Relaxed structures: F-43m InP(111)A on R-3m Sb2Te3(0001)

4 cells of InP(111)A on 4 of Sb2Te3(0001), with [1-10] along [1-210]; the film is strained by +2.9% and +2.9% in the plane and −1.6% along its normal. The learned potential PET-MAD placed the film on the substrate, for up to three pairs of terminations. DFT then relaxed up to 6 Å on each side of the interface, with the rest of the substrate held and the rest of the film rigid, and the same atoms of each slab alone.

The interface (28 In, 28 P, 24 Sb and 36 Te atoms), relaxed in r2SCAN+rVV10:
116
Lattice="8.5641 0 0 -4.2821 7.4168 0 0 0 67.2" pbc="T T F"
Te 0.005 0 7.603
Te 4.287 0 7.603
Te -2.136 3.709 7.603
Te 2.146 3.709 7.603
Sb 2.145 1.239 9.294
Sb 6.427 1.239 9.294
Sb 0.004 4.948 9.294
Sb 4.286 4.948 9.294
Te 0.002 2.474 11.266
Te 4.284 2.474 11.266
Te -2.139 6.183 11.266
Te 2.143 6.183 11.266
Sb 0 0 13.234
Sb 4.282 0 13.234
Sb -2.141 3.708 13.234
Sb 2.141 3.708 13.234
Te 2.141 1.236 14.935
Te 6.423 1.236 14.935
Te 0 4.944 14.935
Te 4.282 4.944 14.935
Te 0 2.472 17.964
Te 4.282 2.472 17.964
Te -2.141 6.181 17.964
Te 2.141 6.181 17.964
Sb 0 0 19.665
Sb 4.282 0 19.665
Sb -2.141 3.708 19.665
Sb 2.141 3.708 19.665
Te 2.141 1.236 21.639
Te 6.423 1.236 21.639
Te 0 4.944 21.639
Te 4.282 4.944 21.639
Sb 0 2.472 23.613
Sb 4.282 2.472 23.613
Sb -2.141 6.181 23.613
Sb 2.141 6.181 23.613
Te 0 0 25.314
Te 4.282 0 25.314
Te -2.141 3.708 25.314
Te 2.141 3.708 25.314
Te 2.141 1.236 28.343
Te 6.423 1.236 28.343
Te 0 4.944 28.343
Te 4.282 4.944 28.343
Sb 0 2.472 30.044
Sb 4.282 2.472 30.044
Sb -2.141 6.181 30.044
Sb 2.141 6.181 30.044
Te 4.306 0.009 31.967
Te 6.426 3.682 31.967
Te -4.252 7.398 32.028
Te 2.18 3.684 32.119
Sb 0.076 4.899 33.812
Sb 6.309 1.301 33.947
Sb 2.016 1.187 34.211
Sb 4.26 5.075 34.21
Te -0.026 2.568 35.657
Te 2.042 6.155 35.655
Te 4.203 2.515 35.888
P -3.3 6.847 35.96
Te -1.236 5.653 36.517
In 2.392 3.553 38.111
In -3.951 7.217 38.56
In -1.849 3.66 38.749
In 0.18 7.175 38.75
P 6.697 1.07 39.206
P 2.393 1.137 39.335
P 4.486 4.763 39.335
P 0.396 4.708 39.471
In 6.745 1.041 41.843
In 2.458 1.049 41.893
In 4.595 4.75 41.893
In 0.335 4.742 41.988
P 0.321 2.278 42.695
P 4.603 2.278 42.695
P -1.82 5.986 42.695
P 2.462 5.986 42.695
In 0.32 2.279 45.248
In 4.602 2.279 45.248
In -1.821 5.987 45.248
In 2.461 5.987 45.248
P -1.82 3.514 46.038
P 2.462 3.514 46.038
P -3.961 7.222 46.038
P 0.321 7.222 46.038
In -1.821 3.515 48.592
In 2.461 3.515 48.592
In -3.962 7.223 48.592
In 0.32 7.223 48.592
P 2.462 1.042 49.381
P 6.744 1.042 49.381
P 0.321 4.75 49.381
P 4.603 4.75 49.381
In 2.461 1.043 51.935
In 6.743 1.043 51.935
In 0.32 4.751 51.935
In 4.602 4.751 51.935
P 0.321 2.278 52.725
P 4.603 2.278 52.725
P -1.82 5.986 52.725
P 2.462 5.986 52.725
In 0.328 2.296 55.286
In 4.576 2.296 55.286
In -1.829 5.995 55.26
In 2.451 5.976 55.286
P 2.453 3.523 56.045
P -1.83 3.496 56.072
P -3.992 7.241 56.074
P 0.333 7.244 56.074
In 2.446 3.53 58.612
In -1.836 4.013 58.573
In -3.536 6.978 58.574
In -0.123 6.985 58.575
P 2.449 1.095 59.619
P 0.339 4.738 59.622
P 4.556 4.738 59.626

The strained slab of F-43m InP(111)A alone (28 In and 28 P atoms), relaxed in r2SCAN+rVV10:
56
Lattice="8.5641 0 0 -4.2821 7.4168 0 0 0 35.84" pbc="T T F"
P 0.401 2.227 6.473
In 0.396 0.035 8.025
In -1.492 3.321 8.022
In 2.295 3.327 8.024
P 4.684 4.698 8.556
In 0.39 7.18 8.964
P 2.542 0.991 9.14
P 6.807 0.985 9.13
P 0.399 4.72 9.128
In 4.676 4.704 11.304
In 2.543 0.99 11.671
In 6.811 0.99 11.665
In 0.395 4.712 11.663
P 0.395 2.231 12.369
P 4.677 2.231 12.369
P -1.746 5.939 12.369
P 2.536 5.939 12.369
In 0.393 2.232 14.923
In 4.675 2.232 14.923
In -1.748 5.94 14.923
In 2.534 5.94 14.923
P -1.746 3.467 15.713
P 2.536 3.467 15.713
P -3.887 7.175 15.713
P 0.395 7.175 15.713
In -1.748 3.468 18.266
In 2.534 3.468 18.266
In -3.889 7.176 18.266
In 0.393 7.176 18.266
P 2.536 0.995 19.056
P 6.818 0.995 19.056
P 0.395 4.703 19.056
P 4.677 4.703 19.056
In 2.534 0.996 21.61
In 6.816 0.996 21.61
In 0.393 4.704 21.61
In 4.675 4.704 21.61
P 0.395 2.231 22.399
P 4.677 2.231 22.399
P -1.746 5.939 22.399
P 2.536 5.939 22.399
In -1.755 5.948 24.935
In 0.402 2.249 24.961
In 4.649 2.249 24.96
In 2.525 5.93 24.961
P -1.757 3.45 25.747
P 2.527 3.476 25.72
P -3.918 7.194 25.748
P 0.406 7.197 25.749
In -1.763 3.966 28.248
In -3.462 6.931 28.249
In -0.05 6.938 28.249
In 2.519 3.483 28.287
P 2.522 1.048 29.294
P 0.413 4.691 29.297
P 4.63 4.691 29.3

The interface (28 In, 28 P, 24 Sb and 36 Te atoms), relaxed in r2SCAN+rVV10:
116
Lattice="8.5641 0 0 -4.2821 7.4168 0 0 0 67.2" pbc="T T F"
Te 0.005 0 7.243
Te 4.287 0 7.243
Te -2.136 3.709 7.243
Te 2.146 3.709 7.243
Sb 2.145 1.239 8.934
Sb 6.427 1.239 8.934
Sb 0.004 4.948 8.934
Sb 4.286 4.948 8.934
Te 0.002 2.474 10.907
Te 4.284 2.474 10.907
Te -2.139 6.183 10.907
Te 2.143 6.183 10.907
Sb 0 0 12.874
Sb 4.282 0 12.874
Sb -2.141 3.708 12.874
Sb 2.141 3.708 12.874
Te 2.141 1.236 14.575
Te 6.423 1.236 14.575
Te 0 4.944 14.575
Te 4.282 4.944 14.575
Te 0 2.472 17.604
Te 4.282 2.472 17.604
Te -2.141 6.181 17.604
Te 2.141 6.181 17.604
Sb 0 0 19.305
Sb 4.282 0 19.305
Sb -2.141 3.708 19.305
Sb 2.141 3.708 19.305
Te 2.141 1.236 21.279
Te 6.423 1.236 21.279
Te 0 4.944 21.279
Te 4.282 4.944 21.279
Sb 0 2.472 23.253
Sb 4.282 2.472 23.253
Sb -2.141 6.181 23.253
Sb 2.141 6.181 23.253
Te 0 0 24.954
Te 4.282 0 24.954
Te -2.141 3.708 24.954
Te 2.141 3.708 24.954
Te 2.141 1.236 27.983
Te 6.423 1.236 27.983
Te 0 4.944 27.983
Te 4.282 4.944 27.983
Sb 0 2.472 29.684
Sb 4.282 2.472 29.684
Sb -2.141 6.181 29.684
Sb 2.141 6.181 29.684
Te 4.281 0.003 31.669
Te 8.558 0.003 31.665
Te -2.142 3.711 31.654
Te 2.137 3.715 31.666
Sb 2.146 1.231 33.588
Sb 6.427 1.166 33.655
Sb 0.063 4.975 33.657
Sb 4.234 4.971 33.656
Te -0.01 2.48 35.293
Te 4.27 2.478 35.295
Te -2.15 6.191 35.296
Te 2.137 6.185 35.47
In 0.126 2.442 38.421
In 4.122 2.432 38.425
In -2.149 6.407 38.425
P 2.122 3.983 38.59
P 0.203 7.342 38.59
P 4.071 7.359 38.592
P -2.159 3.763 38.655
In 4.291 0.039 41.166
In 8.536 0.043 41.169
In -2.155 3.76 41.247
In 2.128 3.778 41.168
P 2.133 1.286 41.985
P 6.413 1.284 42.004
P -0.009 4.996 42.004
P 4.266 4.998 42.003
In 2.12 1.292 44.554
In 6.402 1.292 44.554
In -0.021 5.001 44.554
In 4.261 5.001 44.554
P -0.019 2.528 45.343
P 4.263 2.528 45.343
P -2.16 6.236 45.343
P 2.122 6.236 45.343
In -0.021 2.529 47.897
In 4.261 2.529 47.897
In -2.162 6.237 47.897
In 2.12 6.237 47.897
P -0.019 0.055 48.687
P 4.263 0.055 48.687
P -2.16 3.764 48.687
P 2.122 3.764 48.687
In -0.021 0.056 51.24
In 4.261 0.056 51.24
In -2.162 3.765 51.24
In 2.12 3.765 51.24
P 2.122 1.292 52.03
P 6.404 1.292 52.03
P -0.019 5 52.03
P 4.263 5 52.03
In 2.12 1.292 54.584
In 6.402 1.292 54.584
In -0.021 5.001 54.584
In 4.261 5.001 54.584
P -0.025 2.53 55.289
P 4.266 2.53 55.287
P -2.161 6.231 55.285
P 2.121 6.237 55.552
In -0.18 2.622 57.822
In 4.407 2.62 57.823
In -2.165 6.065 57.819
In 2.107 6.243 58.236
P 0.104 0.134 58.703
P 4.124 0.136 58.703
P 2.115 3.617 58.708
P -2.167 3.77 58.897
In 2.11 1.292 59.952

The strained slab of F-43m InP(111)A alone (28 In and 28 P atoms), relaxed in r2SCAN+rVV10:
56
Lattice="8.5641 0 0 -4.2821 7.4168 0 0 0 34.56" pbc="T T F"
In 0.158 2.434 6.562
In 4.126 2.428 6.561
P 2.138 3.985 6.634
In -2.135 6.415 6.56
P 0.213 7.346 6.632
P 4.087 7.361 6.633
P -2.141 3.761 6.688
In -0.015 0.045 9.22
In 4.296 0.044 9.218
In 2.139 3.777 9.22
In -2.142 3.761 9.296
P 2.142 1.288 10.051
P 6.423 1.284 10.056
P 0.004 4.999 10.056
P 4.277 5 10.055
In 2.132 1.293 12.609
In 6.414 1.293 12.609
In -0.009 5.001 12.609
In 4.273 5.001 12.609
P -0.008 2.528 13.399
P 4.274 2.528 13.399
P -2.149 6.236 13.399
P 2.133 6.236 13.399
In -0.009 2.529 15.952
In 4.273 2.529 15.952
In -2.15 6.237 15.952
In 2.132 6.237 15.952
P -0.008 0.056 16.742
P 4.274 0.056 16.742
P -2.149 3.764 16.742
P 2.133 3.764 16.742
In -0.009 0.057 19.296
In 4.273 0.057 19.296
In -2.15 3.765 19.296
In 2.132 3.765 19.296
P 2.133 1.292 20.085
P 6.415 1.292 20.085
P -0.008 5 20.085
P 4.274 5 20.085
In 2.132 1.293 22.639
In 6.414 1.293 22.639
In -0.009 5.001 22.639
In 4.273 5.001 22.639
P -0.014 2.531 23.344
P 4.277 2.53 23.342
P -2.149 6.231 23.34
P 2.133 6.237 23.607
In -0.168 2.622 25.878
In 4.419 2.62 25.878
In -2.154 6.065 25.874
In 2.119 6.244 26.291
P 0.115 0.134 26.759
P 4.136 0.136 26.758
P 2.126 3.618 26.763
P -2.156 3.77 26.953
In 2.121 1.292 28.007
